Relaxed surfaces of InSbTl2Se4 (R-3m)

Miller indices refer to the conventional cell with roughly a = 4.1 Å, c = 45.9 Å. A slab's termination, or an adsorbate's site, needn't be the most stable one. Unless it was free, the lattice is the bulk crystal's, which may come from another functional.

A (01-18) slab (4 In, 4 Sb, 16 Se and 8 Tl atoms), relaxed in r2SCAN:
32
Lattice="4.1163 0 0 0 18.0017 0 0 0 23.9166" pbc="T T F"
Se 0 5.646 6.936
Tl 2.058 17.045 7.123
Sb 2.058 3.808 7.204
Tl 2.058 8.358 7.342
Se 0 1.53 7.403
Se 0 14.42 7.541
Se 0 10.789 7.77
In 2.058 12.722 8.029
Se 2.058 3.692 9.809
Sb 0 1.457 9.986
Tl 0 6.124 10.042
Se 2.058 17.579 10.193
Se 2.058 8.727 10.534
In 0 10.577 10.547
Tl 0 15.122 10.609
Se 2.058 12.505 10.675
Se 0 6.556 13.242
Tl 2.058 3.94 13.307
In 2.058 8.484 13.37
Se 0 10.335 13.382
Se 0 1.483 13.724
Tl 2.058 12.937 13.875
Sb 2.058 17.604 13.931
Se 0 15.37 14.107
In 0 6.339 15.887
Se 2.058 8.272 16.147
Se 2.058 4.641 16.376
Se 2.058 17.531 16.514
Tl 0 10.704 16.575
Sb 0 15.253 16.713
Tl 0 2.016 16.793
Se 2.058 13.416 16.981

A (0001) slab (2 In, 2 Sb, 8 Se and 4 Tl atoms), relaxed in r2SCAN with the first 6 atoms held:
16
Lattice="4.1163 0 0 0 7.1296 0 0 0 29.6871" pbc="T T F"
Se 0 0 12.694
Se 2.058 3.565 12.694
Tl 2.058 1.188 14.924
Tl 0 4.753 14.924
Se 0 2.377 17.206
Se 2.058 5.941 17.206
Tl 0 7.126 7.54
Se 2.058 1.19 9.419
Se 0 4.754 9.383
Sb 2.058 5.905 10.908
Sb 0 2.299 11.199
In 2.058 3.585 18.747
In 0 7.121 18.666
Se 2.058 1.211 20.227
Se 0 4.753 20.197
Tl 0 2.417 22.138

A (01-15) slab (8 In, 8 Sb, 32 Se and 16 Tl atoms), relaxed in r2SCAN with the first 22 atoms held:
64
Lattice="8.2325 0 0 2.0581 16.401 0 0 0 27.6906" pbc="T T F"
Se 4.116 3.02 11.855
Se 8.233 3.02 11.855
Tl 2.058 0.512 12.155
Tl 6.174 0.512 12.155
Se 2.058 14.355 12.436
Se 6.174 14.355 12.436
In 4.116 12.527 13
In 8.233 12.527 13
Se 2.058 10.699 13.565
Se 6.174 10.699 13.565
Tl 4.116 8.141 13.845
Tl 8.233 8.141 13.845
Se 2.058 5.633 14.145
Se 6.174 5.633 14.145
Sb 4.116 3.681 14.661
Sb 8.233 3.681 14.661
Se 2.058 1.729 15.178
Se 6.174 1.729 15.178
Tl 2.058 15.621 15.478
Tl 6.174 15.621 15.478
Se 4.116 13.063 15.758
Se 8.233 13.063 15.758
Tl 8.204 10.627 7.105
Se 6.204 8.338 7.55
Se 1.979 8.417 7.551
Sb 8.249 6.733 7.96
Sb 4.168 6.207 8.089
Se 2.124 4.291 8.537
Se 6.112 4.336 8.519
Tl 8.255 1.817 8.812
Tl 4.128 1.864 8.799
Se 8.249 15.539 9.058
Se 4.087 15.635 9.099
In 2.071 13.962 9.839
In 6.158 13.991 9.837
Se 8.224 12 10.098
Se 4.13 12.085 10.123
Tl 2.123 9.573 10.404
Tl 6.113 9.563 10.417
Se 4.116 6.876 10.617
Se 8.235 6.917 10.632
Sb 2.044 4.905 11.17
Sb 6.195 4.916 11.199
In 2.063 11.24 16.276
In 6.172 11.243 16.266
Se 4.11 9.322 16.636
Se 8.253 9.305 16.631
Tl 6.225 6.676 17.225
Tl 2.028 6.692 17.252
Se 8.189 4.165 17.402
Se 4.168 4.226 17.455
Sb 6.209 2.303 17.784
Sb 2.069 1.938 17.869
Se 4.063 0.212 18.352
Se 8.263 0.25 18.354
Tl 8.232 14.144 18.81
Tl 4.12 14.224 18.882
Se 2.02 11.638 18.996
Se 6.201 11.661 18.959
In 8.257 9.678 19.264
In 4.14 9.754 19.273
Se 2.16 8.213 20.216
Se 6.153 8.275 20.262
Tl 4.182 5.971 20.503

A (0 1 -1 11) slab (4 In, 4 Sb, 16 Se and 8 Tl atoms), relaxed in r2SCAN with the first 12 atoms held:
32
Lattice="4.1163 0 0 2.0581 20.1132 0 0 0 24.6575" pbc="T T F"
Se 2.058 6.149 10.455
Sb 4.116 8.162 10.613
Se 2.058 10.175 10.771
Tl 4.116 12.642 11.316
Se 2.058 15.149 11.897
In 4.116 17.06 11.968
Se 2.058 18.972 12.039
Tl 2.058 1.366 12.619
Se 4.116 3.832 13.165
Sb 2.058 5.845 13.322
Se 4.116 7.858 13.48
Tl 2.058 10.325 14.026
Tl 2.058 6.37 7.377
Se 4.116 8.47 7.808
Sb 2.058 10.689 8.123
Se 4.116 12.506 8.075
Tl 2.058 15.112 8.721
Se 2.058 1.053 8.962
Se 4.116 17.508 9.153
In 2.058 19.422 9.436
Tl 4.116 3.403 9.796
Se 4.116 12.866 14.342
In 2.058 14.791 14.746
Se 4.116 16.681 14.704
Tl 2.058 19.063 15.529
Se 2.058 1.433 15.629
Sb 4.116 3.38 15.798
Se 2.058 5.437 16.034
Tl 4.116 8.023 16.788
In 4.116 12.39 16.957
Se 2.058 10.501 17.147
Se 2.058 14.184 17.381
